Relaxed structures from a DFT study of these cases:
- interstitial O in TaSi2 (P6222)
- off-center O on Ta's site in TaSi2 (P6222)
- off-center O on Si's site in TaSi2 (P6222)

They can include metastable forms and reference structures, such as a clean host or a free molecule. Learned potentials proposed many of the starting structures, and made any amorphous part.

A periodic cell (OSi161Ta81), relaxed in r2SCAN:
243
Lattice="14.3266 0 0 -7.1633 12.4072 0 0 0 19.6811" pbc="T T T"
Si 1.126 3.545 0.948
Si 1.131 0.64 1.099
Si 5.861 0.687 1.122
Si 10.68 0.656 1.093
Ta 13.108 2.047 1.086
Ta 8.351 2.07 1.094
Si 6.028 3.484 1.102
Si 10.796 3.475 1.094
Si -1.245 4.776 1.099
Si 3.57 4.841 1.115
Si 8.298 4.792 1.098
Ta -3.575 6.199 1.097
Ta 1.19 6.208 1.079
Ta 5.966 6.207 1.093
Si -1.137 7.618 1.089
Si 3.644 7.626 1.089
Si 8.422 7.608 1.096
Si -3.636 8.927 1.092
Si 1.133 8.939 1.095
Si 5.913 8.93 1.096
Ta -1.193 10.348 1.094
Ta 3.58 10.347 1.092
Ta 8.353 10.33 1.1
Si 6.02 11.743 1.093
Si -3.527 11.758 1.1
Si 1.241 11.756 1.097
Ta 3.508 2.11 1.161
O 1.874 3.052 2.365
Ta 7.151 0.009 3.279
Si 0.058 1.307 3.284
Si 9.55 1.311 3.28
Si 4.666 1.382 3.328
Si 7.152 2.815 3.283
Si 11.954 2.813 3.279
Ta 0.052 4.086 3.28
Ta 9.563 4.135 3.282
Ta 4.824 4.165 3.293
Si -2.364 5.427 3.275
Si 7.157 5.435 3.291
Si 2.412 5.514 3.275
Si 9.556 6.947 3.282
Si 0.006 6.956 3.276
Si 4.783 6.967 3.278
Ta -2.382 8.264 3.278
Ta 2.39 8.265 3.277
Ta 7.167 8.269 3.28
Si -4.773 9.568 3.28
Si -0.001 9.582 3.282
Si 4.772 9.584 3.278
Si -2.385 11.103 3.281
Si 2.38 11.099 3.28
Si 7.149 11.087 3.284
Ta -4.787 12.309 3.286
Ta 4.776 12.4 3.279
Si 3.5 3.432 5.407
Si 1.299 4.751 5.434
Si 13.192 0.644 5.46
Si 3.587 0.697 5.452
Si 8.413 0.655 5.468
Ta 1.173 2.057 5.51
Ta 5.973 2.064 5.479
Ta 10.746 2.069 5.467
Si -1.236 3.474 5.456
Si 8.308 3.475 5.469
Si 6.026 4.788 5.49
Si 10.811 4.79 5.47
Ta -1.173 6.189 5.455
Ta 3.603 6.207 5.469
Ta 8.367 6.198 5.468
Si -3.632 7.61 5.465
Si 1.138 7.614 5.461
Si 5.92 7.615 5.472
Si -1.136 8.924 5.464
Si 3.641 8.92 5.469
Si 8.414 8.92 5.472
Ta -3.586 10.339 5.462
Ta 1.186 10.344 5.469
Ta 5.957 10.328 5.473
Si -6.043 11.74 5.478
Si 3.522 11.749 5.467
Si -1.258 11.755 5.468
Ta -1.18 2.061 7.646
Si -1.24 4.787 7.647
Si 3.537 4.764 7.625
Ta 1.203 6.197 7.642
Si -1.132 7.607 7.649
Si -3.52 11.754 7.646
Si 5.911 0.649 7.658
Si 1.145 0.653 7.656
Si 10.691 0.654 7.654
Ta 3.59 2.065 7.668
Ta 8.363 2.066 7.659
Si 1.266 3.478 7.656
Si 6.03 3.476 7.66
Si 10.811 3.479 7.651
Si 8.303 4.789 7.656
Ta -3.576 6.2 7.654
Ta 5.972 6.202 7.662
Si 3.639 7.611 7.658
Si 8.418 7.61 7.656
Si -3.636 8.927 7.653
Si 1.138 8.923 7.651
Si 5.914 8.924 7.66
Ta -1.191 10.333 7.653
Ta 3.584 10.337 7.655
Ta 8.357 10.331 7.66
Si 1.253 11.749 7.655
Si 6.025 11.748 7.655
Si 0.002 1.309 9.839
Si 4.78 1.31 9.847
Si 9.554 1.31 9.841
Si 2.392 2.825 9.842
Si 7.166 2.821 9.843
Si 11.946 2.818 9.839
Ta 0.004 4.134 9.839
Ta 4.78 4.135 9.843
Ta 9.556 4.131 9.841
Si -2.381 5.443 9.837
Si 2.399 5.447 9.831
Si 7.169 5.444 9.845
Si 0.006 6.954 9.834
Si 4.776 6.957 9.843
Si 9.555 6.957 9.842
Ta -2.383 8.267 9.839
Ta 2.389 8.269 9.84
Ta 7.167 8.27 9.844
Si -4.772 9.581 9.843
Si 0.002 9.58 9.84
Si 4.778 9.582 9.842
Si -2.388 11.092 9.84
Si 2.389 11.093 9.841
Si 7.164 11.094 9.842
Ta -4.773 12.405 9.843
Ta 0.001 12.406 9.843
Ta 4.775 12.405 9.843
Si 3.64 0.656 12.03
Si 8.415 0.658 12.029
Si 13.192 0.655 12.027
Ta 1.195 2.067 12.026
Ta 5.97 2.069 12.031
Ta 10.747 2.068 12.026
Si -1.25 3.48 12.024
Si 3.526 3.479 12.026
Si 8.301 3.479 12.029
Si 1.256 4.794 12.021
Si 6.03 4.791 12.03
Si 10.805 4.792 12.026
Ta -1.192 6.205 12.024
Ta 3.583 6.205 12.028
Ta 8.36 6.203 12.029
Si -3.637 7.617 12.027
Si 1.136 7.618 12.024
Si 5.912 7.616 12.028
Si -1.136 8.929 12.026
Si 3.639 8.928 12.027
Si 8.417 8.927 12.028
Ta -3.581 10.34 12.03
Ta 1.193 10.341 12.028
Ta 5.97 10.339 12.029
Si -6.027 11.751 12.028
Si -1.252 11.752 12.029
Si 3.522 11.752 12.027
Si 1.137 0.657 14.215
Si 5.907 0.659 14.219
Si 10.683 0.657 14.213
Ta -1.195 2.069 14.21
Ta 3.581 2.069 14.214
Ta 8.353 2.069 14.217
Si 1.253 3.481 14.208
Si 6.025 3.482 14.22
Si 10.799 3.481 14.212
Si -1.256 4.792 14.207
Si 3.528 4.791 14.209
Si 8.297 4.791 14.216
Ta 1.191 6.207 14.207
Ta 5.97 6.205 14.214
Ta 10.743 6.204 14.212
Si -1.14 7.618 14.211
Si 3.641 7.619 14.211
Si 8.415 7.616 14.215
Si -3.641 8.928 14.215
Si 1.131 8.929 14.212
Si 5.912 8.928 14.214
Ta -5.97 10.339 14.215
Ta -1.197 10.342 14.216
Ta 3.58 10.341 14.213
Si -3.527 11.753 14.219
Si 1.248 11.753 14.216
Si 6.026 11.752 14.214
Ta 2.384 0.005 16.407
Ta 7.159 0.003 16.405
Ta 11.934 0 16.398
Si -0.006 1.311 16.392
Si 4.767 1.319 16.411
Si 9.546 1.313 16.402
Si 2.387 2.833 16.399
Si 7.156 2.822 16.408
Si 11.933 2.822 16.395
Ta -0.007 4.141 16.382
Ta 4.771 4.138 16.407
Ta 9.547 4.133 16.402
Si -2.391 5.448 16.398
Si 7.161 5.447 16.404
Si 2.398 5.459 16.378
Si -0.005 6.962 16.393
Si 4.778 6.965 16.399
Si 9.552 6.961 16.401
Ta -2.389 8.274 16.401
Ta 2.387 8.275 16.395
Ta 7.163 8.274 16.401
Si -4.775 9.585 16.403
Si -0.004 9.587 16.401
Si 4.774 9.585 16.398
Si -2.39 11.103 16.408
Si 2.384 11.096 16.401
Si 7.162 11.097 16.4
Si 1.261 4.831 18.524
Si 3.616 0.686 18.617
Si 8.406 0.661 18.592
Si 13.19 0.651 18.584
Ta 1.185 2.066 18.571
Ta 5.948 2.082 18.602
Ta 10.742 2.07 18.586
Si -1.259 3.476 18.573
Si 3.496 3.492 18.618
Si 8.295 3.483 18.591
Si 6.024 4.794 18.591
Si 10.801 4.794 18.588
Ta -1.19 6.2 18.585
Ta 3.58 6.213 18.58
Ta 8.361 6.203 18.586
Si -3.638 7.617 18.589
Si 1.131 7.629 18.577
Si 5.914 7.618 18.587
Si -1.143 8.934 18.587
Si 3.637 8.933 18.586
Si 8.415 8.926 18.59
Ta -3.586 10.349 18.591
Ta 1.187 10.345 18.588
Ta 5.966 10.336 18.585
Si -6.034 11.747 18.593
Si -1.257 11.769 18.599
Si 3.519 11.754 18.586

A periodic cell (OSi161Ta81), relaxed in r2SCAN:
243
Lattice="14.3266 0 0 -7.1633 12.4072 0 0 0 19.6811" pbc="T T T"
Si 1.171 0.667 1.033
Ta 3.594 2.069 1.037
Si 1.277 3.485 1.046
Si 5.89 0.665 1.114
Si 10.683 0.653 1.088
Ta 8.362 2.069 1.093
Ta 13.122 2.063 1.056
Si 6.034 3.485 1.089
Si 10.806 3.475 1.091
Si -1.234 4.784 1.091
Si 3.502 4.753 1.135
Si 8.303 4.793 1.097
Ta -3.572 6.197 1.097
Ta 1.205 6.214 1.089
Ta 5.971 6.203 1.092
Si -1.131 7.608 1.095
Si 3.64 7.61 1.098
Si 8.415 7.612 1.092
Si -3.639 8.929 1.095
Si 1.136 8.927 1.094
Si 5.914 8.923 1.093
Ta -1.2 10.338 1.1
Ta 3.582 10.341 1.093
Ta 8.355 10.332 1.085
Si 6.014 11.742 1.086
Si -3.52 11.757 1.093
Si 1.244 11.754 1.096
Si -0.061 1.184 3.153
Ta 7.153 0.009 3.283
Ta 2.365 0.064 3.257
Si 9.547 1.31 3.28
Si 4.681 1.424 3.295
Si 7.159 2.814 3.279
Si 11.97 2.795 3.285
Ta 0.037 4.086 3.261
Ta 4.81 4.144 3.283
Ta 9.56 4.128 3.278
Si -2.368 5.415 3.277
Si 2.407 5.365 3.289
Si 7.163 5.435 3.285
Si 0.014 6.937 3.28
Si 4.771 6.944 3.279
Si 9.559 6.956 3.279
Ta -2.385 8.269 3.273
Ta 2.387 8.251 3.283
Ta 7.166 8.264 3.279
Si -4.778 9.577 3.275
Si -0.002 9.579 3.282
Si 4.771 9.572 3.278
Si -2.406 11.13 3.276
Si 2.377 11.093 3.279
Si 7.18 11.08 3.282
Ta 4.756 12.385 3.289
O 1.281 2.159 3.566
Si 3.504 3.479 5.418
Si 3.648 0.679 5.472
Si 8.414 0.659 5.469
Si 13.212 0.667 5.454
Ta 5.989 2.064 5.478
Ta 10.746 2.064 5.462
Si -1.235 3.466 5.473
Si 8.303 3.48 5.465
Si 1.291 4.788 5.458
Si 6.023 4.787 5.479
Si 10.809 4.788 5.465
Ta -1.19 6.202 5.46
Ta 3.587 6.23 5.48
Ta 8.365 6.204 5.466
Si -3.627 7.613 5.464
Si 1.133 7.617 5.468
Si 5.915 7.616 5.465
Si -1.145 8.93 5.464
Si 3.64 8.93 5.47
Si 8.42 8.927 5.466
Ta -3.581 10.34 5.46
Ta 1.185 10.344 5.469
Ta 5.968 10.347 5.464
Si -6.026 11.756 5.471
Si -1.256 11.758 5.466
Si 3.517 11.75 5.477
Ta 1.202 2.081 5.598
Si 3.54 4.778 7.631
Si 1.132 0.639 7.695
Si 5.908 0.656 7.659
Si 10.692 0.66 7.658
Ta -1.172 2.07 7.666
Ta 3.567 2.066 7.668
Ta 8.362 2.069 7.657
Si 1.262 3.502 7.701
Si 6.027 3.481 7.657
Si 10.812 3.478 7.653
Si -1.243 4.792 7.653
Si 8.303 4.792 7.653
Ta -3.578 6.201 7.652
Ta 1.204 6.211 7.658
Ta 5.975 6.208 7.658
Si -1.132 7.614 7.652
Si 3.642 7.622 7.662
Si 8.42 7.613 7.654
Si -3.641 8.929 7.651
Si 1.136 8.932 7.654
Si 5.919 8.933 7.655
Ta -1.195 10.341 7.653
Ta 3.587 10.344 7.658
Ta 8.353 10.335 7.657
Si -3.524 11.755 7.654
Si 1.254 11.753 7.656
Si 6.027 11.755 7.66
Ta 7.163 0.002 9.842
Si 4.776 1.314 9.845
Si 9.554 1.313 9.84
Si 7.164 2.824 9.839
Si 11.943 2.824 9.844
Ta 4.78 4.141 9.845
Ta 9.555 4.134 9.84
Si -2.385 5.45 9.839
Si 7.168 5.447 9.842
Si 2.399 5.453 9.839
Si 0.002 6.961 9.84
Si 4.777 6.96 9.843
Si 9.555 6.959 9.84
Ta -2.386 8.272 9.84
Ta 2.388 8.273 9.842
Ta 7.166 8.271 9.841
Si -4.774 9.583 9.84
Si 0 9.585 9.841
Si 4.777 9.584 9.843
Si -2.388 11.094 9.84
Si 2.387 11.097 9.842
Si 7.162 11.093 9.845
Ta 4.774 12.403 9.849
Si -0.003 1.31 9.858
Si 2.395 2.83 9.857
Ta -0.002 4.144 9.856
Ta -4.771 12.403 9.854
Si 3.643 0.656 12.03
Si 8.415 0.657 12.028
Si 13.191 0.654 12.03
Ta 1.196 2.069 12.033
Ta 5.971 2.07 12.028
Ta 10.744 2.069 12.027
Si -1.254 3.482 12.03
Si 3.528 3.485 12.031
Si 8.301 3.48 12.027
Si 1.258 4.797 12.028
Si 6.032 4.794 12.029
Si 10.804 4.793 12.027
Ta -1.193 6.205 12.027
Ta 3.585 6.207 12.03
Ta 8.36 6.204 12.027
Si -3.638 7.616 12.026
Si 1.136 7.618 12.028
Si 5.914 7.617 12.028
Si -1.136 8.928 12.027
Si 3.639 8.928 12.029
Si 8.417 8.926 12.027
Ta -3.581 10.339 12.028
Ta 1.193 10.341 12.028
Ta 5.969 10.339 12.03
Si -6.029 11.749 12.03
Si -1.251 11.751 12.028
Si 3.52 11.751 12.029
Si 1.137 0.654 14.211
Si 5.911 0.656 14.213
Si 10.684 0.656 14.212
Ta -1.196 2.07 14.21
Ta 3.581 2.068 14.212
Ta 8.356 2.069 14.214
Si 1.25 3.485 14.211
Si 6.028 3.481 14.214
Si 10.801 3.481 14.212
Si -1.254 4.795 14.212
Si 3.524 4.795 14.216
Si 8.299 4.792 14.214
Ta -3.582 6.204 14.213
Ta 1.194 6.208 14.213
Ta 5.969 6.204 14.215
Si -1.137 7.617 14.214
Si 3.639 7.617 14.215
Si 8.415 7.615 14.214
Si -3.639 8.927 14.214
Si 1.134 8.929 14.215
Si 5.91 8.927 14.214
Ta -1.195 10.34 14.214
Ta 3.58 10.34 14.214
Ta 8.357 10.337 14.212
Si -3.522 11.749 14.213
Si 6.025 11.75 14.213
Si 1.251 11.752 14.214
Ta 2.386 -0.001 16.393
Si -0.008 1.304 16.383
Si 4.775 1.31 16.398
Si 9.546 1.309 16.4
Si 2.391 2.834 16.387
Si 7.159 2.821 16.401
Si 11.936 2.821 16.396
Ta -0.001 4.137 16.394
Ta 4.777 4.139 16.397
Ta 9.55 4.132 16.399
Si -2.391 5.446 16.399
Si 7.163 5.447 16.402
Si 2.385 5.454 16.401
Si 0.001 6.96 16.399
Si 4.773 6.957 16.405
Si 9.55 6.959 16.4
Ta -2.389 8.271 16.401
Ta 2.386 8.271 16.401
Ta 7.161 8.268 16.399
Si -4.776 9.582 16.399
Si -0.003 9.583 16.402
Si 4.772 9.581 16.4
Si -2.387 11.095 16.402
Si 2.383 11.093 16.401
Si 7.16 11.088 16.394
Ta -0.002 12.405 16.399
Ta 4.77 12.402 16.395
Ta 1.181 2.069 18.539
Si 13.189 0.645 18.568
Si 3.634 0.657 18.576
Si 8.409 0.657 18.588
Ta 5.956 2.066 18.594
Ta 10.74 2.067 18.581
Si -1.255 3.482 18.569
Si 3.514 3.484 18.573
Si 8.297 3.482 18.589
Si 1.241 4.789 18.593
Si 6.022 4.792 18.589
Si 10.802 4.79 18.588
Ta -1.196 6.206 18.584
Ta 3.578 6.202 18.595
Ta 8.359 6.199 18.587
Si -3.638 7.613 18.589
Si 1.136 7.618 18.587
Si 5.912 7.612 18.586
Si -1.14 8.929 18.59
Si 3.637 8.924 18.59
Si 8.415 8.923 18.583
Ta -3.583 10.337 18.587
Ta 1.188 10.342 18.588
Ta 5.969 10.333 18.583
Si -6.033 11.743 18.574
Si 3.518 11.75 18.585
Si -1.253 11.757 18.594
